Relaxed structures from a DFT study of gaseous Mo(iPr)Cl5; name: pentachloro(isopropyl)molybdenum

They can include metastable forms and fragments. An ion may have rearranged or come apart. Learned potentials proposed many of the starting structures.

The neutral form of Mo(iPr)Cl5 (3 C, 5 Cl, 7 H and 1 Mo atoms, singlet), relaxed in ωB97X-D3(BJ):
16
pbc="F F F"
Mo 0.662 0.521 1.242
C -1.694 -0.717 -0.745
C -0.221 -0.683 -0.432
C 0.662 0.188 -1.252
H -1.836 -1.395 -1.604
H -2.094 0.269 -1.014
H -2.264 -1.127 0.099
H 0.178 -1.682 -0.249
H 0.104 0.85 -1.927
H 1.476 -0.365 -1.741
H 1.275 0.944 -0.651
Cl -0.707 -1.128 2.227
Cl 2.365 -0.959 1.016
Cl 2.263 2.224 0.958
Cl 0.781 1.084 3.413
Cl -0.95 1.977 0.661

The cation of Mo(iPr)Cl5 (3 C, 5 Cl, 7 H and 1 Mo atoms, charge +1, doublet), relaxed in ωB97X-D3(BJ):
16
pbc="F F F"
Mo 1.351 1.99 1.3
C -1.976 -1.092 -0.928
C -0.709 -0.757 -0.167
C 0.575 -1.21 -0.827
H -2.059 -2.188 -0.979
H -1.94 -0.7 -1.956
H -2.871 -0.704 -0.423
H -0.772 -1.085 0.88
H 0.689 -0.769 -1.828
H 0.529 -2.305 -0.938
H 1.463 -0.978 -0.222
Cl -0.698 1.094 0.013
Cl 1.007 0.278 2.62
Cl 2.998 2.821 2.479
Cl 0.014 3.695 1.576
Cl 2.4 1.911 -0.6

The anion of Mo(iPr)Cl5 (3 C, 5 Cl, 7 H and 1 Mo atoms, charge -1, doublet), relaxed in ωB97X-D3(BJ):
16
pbc="F F F"
Mo 0.649 0.506 1.18
C -1.676 -0.719 -0.769
C -0.204 -0.674 -0.422
C 0.677 0.189 -1.266
H -1.82 -1.366 -1.655
H -2.072 0.28 -0.995
H -2.248 -1.144 0.066
H 0.201 -1.677 -0.259
H 0.114 0.83 -1.959
H 1.498 -0.356 -1.753
H 1.266 0.963 -0.672
Cl -0.798 -1.108 2.264
Cl 2.388 -1.066 1.165
Cl 2.235 2.268 0.825
Cl 0.9 1.086 3.431
Cl -1.109 1.988 0.818

The neutral form of Mo(iPr)Cl4 (3 C, 4 Cl, 7 H and 1 Mo atoms, doublet), relaxed in ωB97X-D3(BJ):
15
pbc="F F F"
Mo 0.328 0.096 1.604
C -1.391 0.29 -0.554
C -0.064 -0.455 -0.385
C 0.977 -0.174 -1.459
H -1.833 -0.007 -1.52
H -1.253 1.382 -0.57
H -2.13 0.028 0.22
H -0.25 -1.535 -0.333
H 1.065 0.898 -1.678
H 0.678 -0.699 -2.383
H 1.97 -0.55 -1.171
Cl 1.346 1.958 0.756
Cl -1.154 1.247 2.793
Cl -0.561 -1.943 2.18
Cl 2.273 -0.535 2.5

The cation of Mo(iPr)Cl4 (3 C, 4 Cl, 7 H and 1 Mo atoms, charge +1, triplet), relaxed in ωB97X-D3(BJ):
15
pbc="F F F"
Mo -0.178 -2.746 -0.023
C 0.599 0.689 1.092
C 0.167 0.717 -0.352
C -0.533 1.97 -0.817
H 1.107 -0.247 1.366
H -0.247 0.865 1.773
H 1.325 1.506 1.229
H 0.955 0.389 -1.043
H 0.201 2.79 -0.761
H -0.873 1.893 -1.859
H -1.382 2.226 -0.166
Cl 1.872 -2.467 -0.769
Cl -1.496 -4.038 -1.198
Cl -1.119 -0.676 -0.622
Cl -0.398 -2.872 2.152

The anion of Mo(iPr)Cl4 (3 C, 4 Cl, 7 H and 1 Mo atoms, charge -1, triplet), relaxed in ωB97X-D3(BJ):
15
pbc="F F F"
Mo 0.301 -0.037 1.626
C -1.092 0.87 -0.722
C -0.281 -0.38 -0.36
C 0.85 -0.67 -1.344
H -1.508 0.763 -1.742
H -0.463 1.775 -0.705
H -1.938 1.024 -0.034
H -0.96 -1.246 -0.31
H 1.496 0.207 -1.486
H 0.43 -0.964 -2.326
H 1.489 -1.498 -0.994
Cl 2.081 1.381 0.889
Cl -0.64 1.742 2.737
Cl -1.545 -1.415 2.298
Cl 1.78 -1.551 2.474
